Relaxed structures from a DFT study of Ni substituting for Si at the (011) twin boundary in C54 TiSi2

They can include metastable forms and reference structures, such as a clean host or a free molecule. Learned potentials proposed many of the starting structures, and made any amorphous part.

A periodic cell (NiSi63Ti32), relaxed in r2SCAN:
96
Lattice="9.5577 0 0 4.7789 8.228 8.5215 4.7789 -8.228 8.5215" pbc="T T T"
Si 3.58 -0.719 2.127
Si 8.367 -0.73 2.133
Si 1.191 0.712 2.124
Si 5.973 0.714 2.129
Ti 8.363 2.047 2.133
Ti 3.582 2.057 2.13
Si 4.778 -2.793 4.253
Si 9.631 -2.798 4.314
Si 7.177 -1.353 4.259
Si 11.933 -1.366 4.254
Ti 4.783 -0.008 4.26
Ti 9.561 -0.003 4.268
Si 2.387 1.326 4.258
Si 7.171 1.329 4.266
Si 4.776 2.766 4.266
Si 9.559 2.776 4.261
Ti 7.171 4.113 4.265
Ti 11.943 4.106 4.269
Ti 5.971 -6.169 6.389
Si 8.488 -4.755 6.357
Si 13.016 -4.757 6.424
Si 5.971 -3.411 6.391
Ni 10.746 -3.383 6.392
Ti 3.597 -2.062 6.38
Ti 8.344 -2.062 6.397
Si 10.75 -0.909 6.39
Si 5.973 -0.712 6.39
Si 8.373 0.702 6.397
Si 13.127 0.702 6.384
Ti 5.971 2.045 6.389
Ti 10.75 2.042 6.39
Si 8.363 3.384 6.389
Si 13.139 3.384 6.392
Si 5.971 4.825 6.391
Si 10.75 4.837 6.391
Ti 8.361 6.16 6.386
Ti 13.138 6.16 6.392
Si 4.776 -6.891 8.516
Si 9.557 -6.897 8.523
Si 7.187 -5.452 8.502
Si 11.926 -5.454 8.529
Ti 4.778 -4.127 8.521
Si 7.166 -2.793 8.527
Si 11.873 -2.799 8.465
Si 9.565 -1.369 8.526
Si 14.321 -1.353 8.52
Ti 7.16 -0.008 8.524
Ti 11.938 -0.003 8.514
Si 9.558 1.326 8.521
Si 14.33 1.329 8.514
Si 7.165 2.767 8.515
Si 11.941 2.776 8.52
Ti 9.558 4.106 8.514
Ti 14.33 4.114 8.518
Si 7.169 5.444 8.512
Si 11.95 5.436 8.527
Si 9.555 6.884 8.518
Si 14.332 6.896 8.516
Ti 11.945 8.219 8.521
Ti 9.546 -4.121 8.573
Si 13.121 -3.384 10.633
Ti 15.527 -2.059 10.649
Si 13.134 -0.729 10.646
Ti 13.138 2.048 10.647
Ti 8.36 2.056 10.649
Si 5.967 3.392 10.629
Si 8.371 4.836 10.63
Ti 5.971 6.16 10.637
Si 5.976 -4.845 10.651
Si 10.757 -4.838 10.674
Si 8.348 -3.391 10.673
Ti 10.749 -2.069 10.662
Si 8.366 -0.719 10.652
Si 10.75 0.711 10.656
Si 15.526 0.715 10.652
Si 10.747 3.382 10.651
Si 13.155 4.844 10.67
Ti 10.752 6.167 10.65
Ti 7.176 4.108 12.733
Si 9.554 -2.784 12.789
Si 14.331 -2.792 12.773
Si 11.946 -1.334 12.785
Si 16.723 -1.345 12.784
Ti 9.554 0 12.789
Ti 14.335 -0.008 12.782
Si 7.167 1.331 12.779
Si 11.947 1.338 12.784
Si 9.533 2.776 12.8
Si 14.353 2.774 12.773
Ti 11.944 4.101 12.784
Si 10.751 -0.726 14.911
Si 15.531 -0.737 14.911
Si 13.141 0.725 14.912
Si 17.915 0.725 14.912
Ti 15.53 2.027 14.911
Ti 11.947 0.001 17.036

A periodic cell (NiSi127Ti64), relaxed in r2SCAN with the first 40 atoms held:
192
Lattice="9.5577 5.9227 0 -9.5577 5.9227 0 0 0 23.9105" pbc="T T T"
Ti -0.637 1.711 0
Ti -4.143 4.672 0
Ti 0.637 4.673 0
Ti 5.416 4.672 0
Ti -5.416 7.634 0
Ti -0.637 7.634 0
Ti 4.142 7.634 0
Ti 0.637 10.595 0
Si -3 2.649 1.154
Si 1.779 2.649 1.154
Si -6.558 5.611 1.154
Si -1.779 5.611 1.154
Si 3 5.611 1.154
Si 7.779 5.611 1.154
Si -3 8.572 1.154
Si 1.779 8.572 1.154
Si 0.604 0.649 1.992
Si -5.383 3.61 1.992
Si -0.604 3.61 1.992
Si 4.175 3.611 1.992
Si -4.175 6.572 1.992
Si 0.604 6.572 1.992
Si 5.383 6.572 1.992
Si -0.604 9.533 1.992
Si 0.604 0.649 21.918
Si -5.383 3.61 21.918
Si -0.604 3.61 21.918
Si 4.175 3.611 21.918
Si -4.175 6.572 21.918
Si 0.604 6.572 21.918
Si 5.383 6.572 21.918
Si -0.604 9.533 21.918
Si -3 2.649 22.756
Si 1.779 2.649 22.756
Si -6.558 5.611 22.756
Si -1.779 5.611 22.756
Si 3 5.611 22.756
Si 7.779 5.611 22.756
Si -3 8.572 22.756
Si 1.779 8.572 22.756
Ti -1.779 1.574 3.025
Ti -3.002 4.534 3.024
Ti 1.779 4.536 3.03
Ti 6.558 4.535 3.029
Ti -6.559 7.497 3.029
Ti -1.78 7.498 3.029
Ti 2.998 7.496 3.029
Ti 1.777 10.457 3.027
Si 0.589 2.505 3.978
Si -5.371 5.466 3.975
Si -0.593 5.466 3.976
Si 4.188 5.465 3.978
Si -4.193 8.431 3.984
Si 0.584 8.43 3.983
Si 5.367 8.431 3.979
Si -0.589 11.39 3.981
Si -1.79 3.517 5.017
Si 2.987 3.517 5.031
Si -7.774 6.479 5.027
Si -2.996 6.478 5.02
Si 1.785 6.484 5.03
Si 6.565 6.481 5.016
Si -1.79 9.443 5.03
Si 2.984 9.444 5.024
Ti -0.594 1.48 5.974
Ti -4.189 4.441 5.973
Ti 0.596 4.437 5.973
Ti 5.372 4.445 5.984
Ti -5.379 7.397 5.981
Ti -0.603 7.399 5.984
Ti 4.176 7.405 5.974
Ti 0.586 10.362 5.992
Si -2.996 2.404 6.922
Si 1.783 2.392 6.942
Si -1.793 5.348 6.915
Si -6.573 5.361 6.935
Si 2.992 5.354 6.934
Si 7.766 5.38 6.929
Si -2.999 8.324 6.931
Si 1.784 8.322 6.933
Si 0.566 0.449 8.003
Si -5.371 3.413 7.975
Si -0.586 3.415 7.966
Si 4.203 3.403 8
Si -4.2 6.379 7.987
Si 0.592 6.379 7.983
Si 5.362 6.392 7.964
Si -0.636 9.351 8.033
Ti -1.784 1.404 8.916
Ti -3.003 4.339 8.918
Ti 1.781 4.344 8.932
Ti 6.542 4.374 8.898
Ti -6.557 7.302 8.939
Ti -1.789 7.252 8.885
Ti 2.99 7.311 8.93
Ti 1.772 10.256 8.924
Si 0.601 2.31 9.964
Si -5.388 5.259 9.965
Si -0.601 5.258 9.964
Si 4.178 5.272 9.957
Si -4.031 8.25 10.043
Si 5.383 8.223 9.966
Si 0.49 8.257 9.987
Si -0.667 11.168 9.965
Si -1.784 3.268 10.804
Si 3.024 3.27 10.796
Si -7.805 6.215 10.792
Si -2.978 6.201 10.805
Si 1.749 6.25 10.798
Si 6.593 6.208 10.793
Ni -1.723 9.183 10.771
Si 2.976 9.185 10.803
Ti 5.432 4.215 11.947
Ti -5.418 7.156 11.947
Ti -0.635 1.249 11.962
Ti -4.152 4.193 11.959
Ti 0.638 4.208 11.961
Ti -0.65 7.095 12
Ti 4.136 7.165 11.956
Ti 0.607 10.13 11.958
Si -1.747 9.214 13.013
Si -1.784 3.264 13.113
Si 3 3.265 13.105
Si -7.784 6.232 13.108
Si -3.014 6.222 13.115
Si 1.781 6.227 13.114
Si 6.569 6.24 13.104
Si 2.99 9.184 13.109
Si -5.39 5.262 13.949
Si 4.177 5.266 13.947
Si -4.163 8.228 13.937
Si 0.603 2.305 13.955
Si -0.601 5.247 13.974
Si 0.579 8.228 13.954
Si 5.38 8.221 13.953
Si -0.607 11.19 13.96
Ti -1.78 1.385 14.988
Ti -3.002 4.338 14.986
Ti 1.784 4.337 14.988
Ti 6.571 4.336 14.96
Ti -6.559 7.305 14.982
Ti -1.778 7.303 14.975
Ti 3 7.306 14.983
Ti 1.78 10.262 14.986
Si 0.592 0.449 15.935
Si -5.368 3.409 15.938
Si -0.588 3.407 15.943
Si 4.197 3.408 15.929
Si -4.188 6.372 15.932
Si 0.593 6.368 15.939
Si 5.373 6.366 15.931
Si -0.59 9.332 15.929
Si -2.992 2.396 16.981
Si 1.79 2.398 16.98
Si -6.566 5.358 16.98
Si -1.787 5.359 16.979
Si 2.992 5.355 16.981
Si 7.769 5.356 16.975
Si -2.987 8.321 16.971
Si 1.788 8.322 16.98
Ti -0.595 1.472 17.936
Ti -4.182 4.441 17.933
Ti 0.598 4.439 17.935
Ti 5.376 4.438 17.93
Ti -5.372 7.399 17.933
Ti -0.595 7.398 17.935
Ti 4.184 7.396 17.934
Ti 0.596 10.364 17.931
Si -1.785 3.517 18.888
Si 2.993 3.517 18.888
Si -7.769 6.48 18.887
Si -2.989 6.483 18.885
Si 1.79 6.481 18.886
Si 6.568 6.478 18.885
Si -1.786 9.442 18.885
Si 2.992 9.44 18.887
Si 0.591 2.505 19.931
Si -5.367 5.468 19.931
Si -0.59 5.467 19.931
Si 4.191 5.467 19.931
Si -4.189 8.429 19.93
Si 0.59 8.429 19.931
Si 5.369 8.428 19.931
Si -0.589 11.389 19.931
Ti -1.778 1.574 20.882
Ti -3 4.533 20.884
Ti 1.779 4.533 20.884
Ti 6.558 4.533 20.883
Ti -6.557 7.497 20.882
Ti -1.778 7.497 20.882
Ti 3.001 7.497 20.882
Ti 1.779 10.456 20.884

A periodic cell (NiSi127Ti64), relaxed in r2SCAN with the first 40 atoms held:
192
Lattice="9.5577 5.9227 0 -9.5577 5.9227 0 0 0 23.9105" pbc="T T T"
Ti -0.637 1.711 0
Ti -4.143 4.672 0
Ti 0.637 4.673 0
Ti 5.416 4.672 0
Ti -5.416 7.634 0
Ti -0.637 7.634 0
Ti 4.142 7.634 0
Ti 0.637 10.595 0
Si -3 2.649 1.154
Si 1.779 2.649 1.154
Si -6.558 5.611 1.154
Si -1.779 5.611 1.154
Si 3 5.611 1.154
Si 7.779 5.611 1.154
Si -3 8.572 1.154
Si 1.779 8.572 1.154
Si 0.604 0.649 1.992
Si -5.383 3.61 1.992
Si -0.604 3.61 1.992
Si 4.175 3.611 1.992
Si -4.175 6.572 1.992
Si 0.604 6.572 1.992
Si 5.383 6.572 1.992
Si -0.604 9.533 1.992
Si 0.604 0.649 21.918
Si -5.383 3.61 21.918
Si -0.604 3.61 21.918
Si 4.175 3.611 21.918
Si -4.175 6.572 21.918
Si 0.604 6.572 21.918
Si 5.383 6.572 21.918
Si -0.604 9.533 21.918
Si -3 2.649 22.756
Si 1.779 2.649 22.756
Si -6.558 5.611 22.756
Si -1.779 5.611 22.756
Si 3 5.611 22.756
Si 7.779 5.611 22.756
Si -3 8.572 22.756
Si 1.779 8.572 22.756
Ti -1.778 1.576 3.026
Ti -3.001 4.536 3.027
Ti 1.78 4.535 3.029
Ti 6.558 4.536 3.026
Ti -6.556 7.496 3.031
Ti -1.78 7.497 3.027
Ti 2.998 7.498 3.028
Ti 1.778 10.456 3.026
Si 0.591 2.508 3.978
Si -5.368 5.464 3.977
Si -0.59 5.469 3.98
Si 4.187 5.469 3.976
Si -4.19 8.432 3.985
Si 0.59 8.425 3.98
Si 5.367 8.428 3.976
Si -0.589 11.391 3.977
Si -1.792 3.521 5.019
Si 2.995 3.52 5.032
Si -7.772 6.478 5.026
Si -2.993 6.483 5.023
Si 1.794 6.476 5.034
Si 6.566 6.485 5.018
Si -1.793 9.438 5.02
Si 2.989 9.444 5.023
Ti -0.595 1.485 5.971
Ti 0.595 4.437 5.978
Ti 5.373 4.448 5.975
Ti -4.186 4.45 5.983
Ti -5.376 7.392 5.982
Ti -0.596 7.401 5.981
Ti 4.177 7.402 5.972
Ti 0.594 10.36 5.975
Si -2.993 2.409 6.929
Si 1.788 2.4 6.937
Si 3.006 5.336 6.944
Si -6.569 5.361 6.94
Si -1.799 5.367 6.934
Si 7.777 5.371 6.91
Si -2.998 8.342 6.943
Si 1.785 8.323 6.933
Si 0.564 0.443 7.99
Si -5.372 3.411 7.971
Si -0.593 3.412 7.976
Si 4.259 3.374 8.039
Si 0.604 6.362 7.972
Si 5.365 6.387 7.955
Si -0.601 9.348 7.987
Si -4.193 6.51 8.114
Ti -1.781 1.382 8.922
Ti 1.781 4.335 8.947
Ti -3.012 4.357 8.927
Ti 6.569 4.386 8.892
Ti -6.594 7.281 8.915
Ti -1.761 7.285 8.9
Ti 2.994 7.313 8.927
Ti 1.764 10.26 8.931
Si 4.201 5.301 9.949
Ni -4.211 8.204 9.939
Si 0.615 2.301 9.971
Si -5.388 5.269 9.978
Si -0.622 5.273 9.972
Si 0.574 8.235 9.972
Si 5.378 8.235 9.965
Si -0.652 11.134 9.976
Si 3.231 3.235 10.706
Si -1.786 3.268 10.796
Si -7.794 6.218 10.808
Si 1.778 6.226 10.796
Si 6.561 6.229 10.802
Si -3.125 6.319 10.768
Si -2.063 9.017 10.801
Si 2.991 9.185 10.804
Ti 0.632 4.202 11.942
Ti -0.642 1.239 11.954
Ti -4.147 4.195 11.963
Ti 5.409 4.236 11.98
Ti -5.445 7.103 12.011
Ti -0.629 7.156 11.965
Ti 4.141 7.169 11.964
Ti 0.632 10.112 11.965
Si -1.785 3.268 13.105
Si 3.007 3.266 13.071
Si -7.805 6.218 13.118
Si -2.995 6.221 13.095
Si 1.782 6.227 13.103
Si 6.557 6.237 13.114
Si -1.774 9.184 13.096
Si 2.992 9.184 13.113
Si 0.597 2.303 13.946
Si -0.604 5.259 13.942
Si -0.618 11.184 13.945
Si -5.381 5.245 13.974
Si 4.166 5.268 13.956
Si -4.179 8.222 13.956
Si 0.599 8.217 13.958
Si 5.379 8.228 13.959
Ti -1.782 1.38 14.987
Ti -3.001 4.34 14.987
Ti 1.782 4.333 14.973
Ti 6.556 4.338 14.98
Ti -6.562 7.302 14.973
Ti -1.782 7.299 14.981
Ti 2.996 7.301 14.987
Ti 1.771 10.257 14.988
Si 0.584 0.445 15.933
Si -5.37 3.403 15.944
Si -0.591 3.406 15.936
Si 4.187 3.405 15.935
Si -4.189 6.368 15.94
Si 0.589 6.364 15.933
Si 5.366 6.369 15.938
Si -0.595 9.329 15.935
Si -2.994 2.396 16.981
Si 1.787 2.393 16.975
Si -6.569 5.356 16.978
Si -1.788 5.355 16.98
Si 2.987 5.353 16.979
Si 7.766 5.355 16.981
Si -2.993 8.32 16.977
Si 1.784 8.316 16.981
Ti -0.597 1.473 17.936
Ti -4.184 4.438 17.935
Ti 0.594 4.436 17.932
Ti 5.372 4.439 17.933
Ti -5.376 7.395 17.936
Ti -0.597 7.395 17.934
Ti 4.181 7.393 17.939
Ti 0.594 10.362 17.93
Si -1.788 3.516 18.889
Si 2.991 3.516 18.887
Si -7.77 6.481 18.886
Si -2.991 6.479 18.887
Si 1.787 6.477 18.888
Si 6.565 6.479 18.887
Si -1.789 9.439 18.888
Si 2.99 9.438 18.888
Si 0.59 2.504 19.932
Si -5.37 5.466 19.932
Si -0.589 5.466 19.932
Si 4.189 5.465 19.932
Si -4.189 8.428 19.931
Si 0.589 8.428 19.93
Si 5.368 8.427 19.932
Si -0.59 11.388 19.931
Ti -1.778 1.573 20.882
Ti -3.001 4.533 20.885
Ti 1.778 4.533 20.884
Ti 6.557 4.533 20.884
Ti -6.558 7.496 20.882
Ti -1.778 7.496 20.882
Ti 3 7.496 20.882
Ti 1.778 10.455 20.885

A slab (NiSi127Ti64), relaxed in r2SCAN with the first 40 atoms held:
192
Lattice="9.5577 5.9227 0 -9.5577 5.9227 0 0 0 36.36" pbc="T T F"
Si 0.636 0.672 14.702
Si -5.349 3.63 14.705
Si -0.57 3.63 14.705
Si 4.209 3.63 14.705
Si -4.143 6.595 14.702
Si 0.636 6.595 14.702
Si 5.415 6.595 14.702
Si -0.57 9.553 14.705
Si -2.964 2.669 15.547
Si 1.815 2.669 15.547
Si -6.527 5.633 15.548
Si -1.748 5.633 15.548
Si 3.031 5.633 15.548
Si 7.81 5.633 15.548
Si -2.964 8.592 15.547
Si 1.815 8.592 15.547
Ti -0.604 1.732 16.701
Ti -4.108 4.691 16.7
Ti 0.671 4.692 16.7
Ti 5.45 4.691 16.7
Ti -5.383 7.656 16.701
Ti -0.604 7.655 16.701
Ti 4.175 7.655 16.701
Ti 0.671 10.614 16.7
Si -2.963 2.673 17.856
Si 1.816 2.673 17.856
Si -6.526 5.635 17.856
Si -1.747 5.635 17.856
Si 3.032 5.635 17.856
Si 7.811 5.635 17.856
Si -2.963 8.596 17.856
Si 1.816 8.596 17.856
Si 0.637 0.671 18.694
Si -5.348 3.632 18.695
Si -0.569 3.632 18.695
Si 4.21 3.632 18.695
Si -4.142 6.594 18.694
Si 0.637 6.594 18.694
Si 5.416 6.594 18.694
Si -0.569 9.555 18.695
Si -0.214 3.079 6.499
Si 4.565 3.078 6.499
Si -0.213 9 6.499
Si 4.565 9.001 6.498
Si -5.43 5.341 6.906
Si -0.651 5.341 6.906
Si 4.128 5.34 6.906
Si -0.651 11.263 6.906
Ti -2.95 4.286 7.746
Ti 1.828 4.286 7.747
Ti 6.607 4.286 7.747
Ti 1.829 10.209 7.747
Ti -1.767 1.413 7.801
Ti -6.546 7.336 7.801
Ti -1.768 7.336 7.801
Ti 3.011 7.336 7.801
Si -8.889 6.335 8.734
Si -4.111 6.335 8.734
Si 0.668 6.335 8.734
Si 5.447 6.335 8.734
Si -5.333 3.397 8.818
Si -0.554 3.397 8.818
Si 4.225 3.397 8.818
Si -0.554 9.32 8.818
Si -2.967 2.441 9.727
Si 1.812 2.441 9.727
Si -6.502 5.354 9.726
Si -1.723 5.354 9.726
Si 3.056 5.354 9.725
Si 7.835 5.354 9.726
Si -2.967 8.364 9.727
Si 1.812 8.364 9.727
Ti -0.564 1.478 10.703
Ti -4.131 4.471 10.728
Ti 0.648 4.471 10.728
Ti 5.426 4.471 10.728
Ti -5.343 7.4 10.703
Ti -0.564 7.4 10.703
Ti 4.215 7.4 10.703
Ti 0.648 10.394 10.728
Si -1.753 3.527 11.686
Si 3.026 3.527 11.686
Si -7.726 6.507 11.668
Si -2.948 6.507 11.669
Si 1.831 6.507 11.669
Si 6.61 6.507 11.668
Si -1.753 9.45 11.686
Si 3.026 9.45 11.686
Si 0.622 2.517 12.719
Si -5.333 5.48 12.723
Si -0.554 5.48 12.724
Si 4.225 5.48 12.723
Si -4.158 8.44 12.719
Si 0.622 8.44 12.719
Si 5.4 8.441 12.719
Si -0.554 11.403 12.723
Ti -1.749 1.593 13.671
Ti -2.965 4.554 13.672
Ti 1.814 4.554 13.672
Ti 6.593 4.553 13.672
Ti -6.528 7.516 13.671
Ti -1.749 7.516 13.67
Ti 3.03 7.516 13.671
Ti 1.814 10.476 13.672
Ti -1.744 1.593 19.731
Ti -2.969 4.555 19.727
Ti 1.809 4.554 19.728
Ti 6.592 4.559 19.726
Ti -6.525 7.518 19.734
Ti -1.743 7.52 19.728
Ti 3.034 7.519 19.729
Ti 1.813 10.481 19.728
Si 0.62 2.521 20.682
Si -5.338 5.483 20.677
Si -0.558 5.484 20.675
Si 4.221 5.484 20.674
Si 5.4 8.448 20.677
Si -4.153 8.457 20.679
Si 0.623 8.454 20.682
Si -0.547 11.416 20.69
Si -1.756 3.532 21.723
Si 3.02 3.543 21.727
Si -7.738 6.502 21.731
Si -2.963 6.495 21.708
Si 1.812 6.498 21.715
Si 6.6 6.5 21.725
Si -1.749 9.47 21.712
Si 3.017 9.461 21.726
Ti -0.555 1.493 22.7
Ti -4.157 4.459 22.679
Ti 0.624 4.458 22.672
Ti 5.396 4.47 22.683
Ti -5.346 7.422 22.656
Ti -0.57 7.422 22.672
Ti 4.212 7.414 22.667
Ti 0.625 10.386 22.71
Si -2.951 2.412 23.637
Si -1.765 5.383 23.616
Si 3.01 5.386 23.622
Si 7.791 5.381 23.647
Si 1.816 8.323 23.62
Si -2.939 8.374 23.61
Si 1.828 2.427 23.67
Si -6.546 5.399 23.655
Si -0.584 3.43 24.64
Si -4.098 6.438 24.609
Si 0.686 0.457 24.672
Si -5.355 3.38 24.651
Si 4.2 3.417 24.67
Si 0.608 6.382 24.664
Si 5.399 6.388 24.676
Si -0.57 9.356 24.697
Ti -2.975 4.347 25.626
Ti 6.571 4.327 25.632
Ti 1.822 4.368 25.638
Ti -1.766 7.314 25.615
Ti 2.995 7.325 25.645
Ti -1.765 1.423 25.679
Ti -6.559 7.347 25.715
Ti 1.843 10.192 25.657
Si -5.254 5.266 26.357
Si 0.517 2.497 26.617
Si 4.185 5.309 26.622
Si -4.145 8.224 26.591
Si -0.582 5.305 26.656
Si 0.578 8.2 26.666
Si 5.379 8.229 26.652
Si -0.85 11.037 26.752
Ni -8.628 6.298 26.973
Si -2.961 6.255 27.512
Si 6.519 6.269 27.539
Si 3.067 3.343 27.642
Si 1.797 6.226 27.555
Si -1.822 9.081 27.65
Si -1.818 3.408 27.665
Si 2.887 9.013 27.74
Si -6.852 5.455 28.109
Ti 5.391 4.243 28.547
Ti -4.356 4.342 28.53
Ti -0.813 1.374 28.613
Ti 0.668 4.169 28.58
Ti 0.541 10.064 28.634
Ti -0.59 7.095 28.668
Ti 4.182 7.107 28.661
Ti -5.165 7.289 28.676
Si 1.724 1.653 28.821
Si -3.177 2.409 29.466
Si 1.689 8.217 29.73
Si -2.906 8.348 29.687
Si -2.811 6.023 29.84
Si 1.972 5.952 29.896
Si 6.755 6.087 29.897

A slab (NiSi127Ti64), relaxed in r2SCAN with the first 40 atoms held:
192
Lattice="9.5577 5.9227 0 -9.5577 5.9227 0 0 0 36.36" pbc="T T F"
Si 0.636 0.672 14.702
Si -5.349 3.63 14.705
Si -0.57 3.63 14.705
Si 4.209 3.63 14.705
Si -4.143 6.595 14.702
Si 0.636 6.595 14.702
Si 5.415 6.595 14.702
Si -0.57 9.553 14.705
Si -2.964 2.669 15.547
Si 1.815 2.669 15.547
Si -6.527 5.633 15.548
Si -1.748 5.633 15.548
Si 3.031 5.633 15.548
Si 7.81 5.633 15.548
Si -2.964 8.592 15.547
Si 1.815 8.592 15.547
Ti -0.604 1.732 16.701
Ti -4.108 4.691 16.7
Ti 0.671 4.692 16.7
Ti 5.45 4.691 16.7
Ti -5.383 7.656 16.701
Ti -0.604 7.655 16.701
Ti 4.175 7.655 16.701
Ti 0.671 10.614 16.7
Si -2.963 2.673 17.856
Si 1.816 2.673 17.856
Si -6.526 5.635 17.856
Si -1.747 5.635 17.856
Si 3.032 5.635 17.856
Si 7.811 5.635 17.856
Si -2.963 8.596 17.856
Si 1.816 8.596 17.856
Si 0.637 0.671 18.694
Si -5.348 3.632 18.695
Si -0.569 3.632 18.695
Si 4.21 3.632 18.695
Si -4.142 6.594 18.694
Si 0.637 6.594 18.694
Si 5.416 6.594 18.694
Si -0.569 9.555 18.695
Si -0.389 3.147 6.468
Si 4.576 3.079 6.488
Si -0.147 8.928 6.508
Si 4.598 8.986 6.492
Ni 0.65 1.191 6.731
Si -0.644 11.212 6.739
Si -0.565 5.416 6.812
Si -5.375 5.341 6.891
Si 4.094 5.33 6.889
Ti 1.803 4.184 7.72
Ti -2.908 4.262 7.729
Ti 6.611 4.328 7.736
Ti 1.831 10.292 7.699
Ti -1.78 1.394 7.823
Ti -6.531 7.325 7.799
Ti -1.737 7.319 7.806
Ti 2.996 7.346 7.756
Si -4.086 6.322 8.74
Si 0.686 6.307 8.725
Si 5.419 6.333 8.733
Si 0.682 0.447 8.83
Si -5.345 3.412 8.8
Si 4.233 3.397 8.811
Si -0.557 9.349 8.795
Si -0.585 3.395 8.85
Si -2.993 2.436 9.735
Si -6.505 5.369 9.728
Si -1.733 5.354 9.733
Si 3.043 5.35 9.694
Si 7.828 5.36 9.735
Si -2.962 8.376 9.712
Si 1.807 8.379 9.689
Si 1.839 2.431 9.774
Ti -0.573 1.483 10.729
Ti -4.138 4.472 10.731
Ti 0.651 4.468 10.728
Ti 5.421 4.471 10.725
Ti -5.326 7.398 10.713
Ti -0.56 7.405 10.688
Ti 4.207 7.404 10.693
Ti 0.643 10.39 10.731
Si -1.76 3.536 11.681
Si 3.037 3.527 11.692
Si -7.72 6.488 11.69
Si -2.945 6.509 11.669
Si 1.829 6.515 11.654
Si 6.601 6.503 11.673
Si -1.755 9.449 11.683
Si 3.022 9.451 11.681
Si 0.63 2.52 12.723
Si -5.335 5.478 12.727
Si -0.554 5.483 12.721
Si 4.224 5.486 12.72
Si -4.155 8.44 12.722
Si 0.618 8.437 12.714
Si 5.396 8.441 12.717
Si -0.557 11.399 12.727
Ti -1.749 1.594 13.666
Ti -2.966 4.554 13.672
Ti 1.815 4.557 13.668
Ti 6.593 4.553 13.673
Ti -6.524 7.515 13.677
Ti -1.747 7.515 13.672
Ti 3.027 7.517 13.668
Ti 1.813 10.472 13.673
Ti -1.745 1.595 19.729
Ti -2.966 4.557 19.727
Ti 1.813 4.555 19.727
Ti 6.591 4.555 19.727
Ti -6.523 7.518 19.73
Ti -1.745 7.518 19.728
Ti 3.034 7.519 19.731
Ti 1.812 10.479 19.73
Si 0.624 2.527 20.681
Si -5.332 5.488 20.681
Si -0.555 5.491 20.683
Si 4.224 5.489 20.682
Si -4.156 8.447 20.682
Si 0.621 8.449 20.681
Si 5.404 8.453 20.683
Si -0.559 11.411 20.679
Si -1.755 3.544 21.723
Si 3.023 3.537 21.727
Si -7.734 6.496 21.722
Si -2.954 6.501 21.725
Si 1.823 6.506 21.729
Si 6.597 6.496 21.721
Si -1.757 9.46 21.725
Si 3.021 9.469 21.729
Ti -0.566 1.494 22.672
Ti -4.156 4.467 22.687
Ti 0.632 4.466 22.68
Ti 5.407 4.451 22.679
Ti -5.341 7.416 22.684
Ti -0.561 7.418 22.685
Ti 4.213 7.421 22.672
Ti 0.626 10.38 22.671
Si -2.966 2.427 23.628
Si 1.826 2.419 23.639
Si -1.756 5.379 23.638
Si 3.026 5.377 23.635
Si 7.803 5.377 23.635
Si -2.954 8.335 23.639
Si 1.822 8.345 23.638
Si -6.548 5.387 23.652
Si 0.638 0.451 24.651
Si -5.356 3.432 24.664
Si -0.54 3.427 24.671
Si 4.225 3.421 24.686
Si -4.158 6.386 24.695
Si 0.635 6.378 24.678
Si 5.397 6.372 24.658
Si -0.554 9.346 24.677
Ti -1.744 1.415 25.598
Ti 1.836 4.331 25.644
Ti 6.601 4.36 25.648
Ti -6.52 7.313 25.646
Ti -1.74 7.323 25.633
Ti 3.014 7.343 25.643
Ti -2.954 4.356 25.655
Ti 1.836 10.3 25.704
Si 0.654 2.293 26.583
Si -0.558 5.297 26.649
Si 4.177 5.288 26.611
Si -4.12 8.244 26.644
Si 5.38 8.224 26.557
Si -0.57 11.241 26.59
Si 0.645 8.259 26.673
Si -5.348 5.32 26.761
Si -2.932 6.244 27.538
Si 1.777 6.243 27.52
Si 6.582 6.312 27.465
Si -1.656 3.312 27.557
Si 3.052 3.278 27.644
Si -1.725 9.25 27.642
Si -7.738 6.332 27.657
Si 3.07 9.258 27.691
Ti -3.951 4.09 28.527
Ti 0.678 4.152 28.535
Ti 4.114 7.155 28.537
Ti -0.604 1.298 28.572
Ti 5.445 4.343 28.571
Ti -0.588 7.181 28.64
Ti 0.554 10.263 28.592
Ti -5.245 7.223 28.694
Si 1.952 2.036 29.493
Si 1.696 8.252 29.485
Si 7.805 4.912 29.612
Si -2.901 8.333 29.569
Si 6.401 6.793 29.749
Si 2.018 5.996 29.847
Si -2.932 6.051 29.878
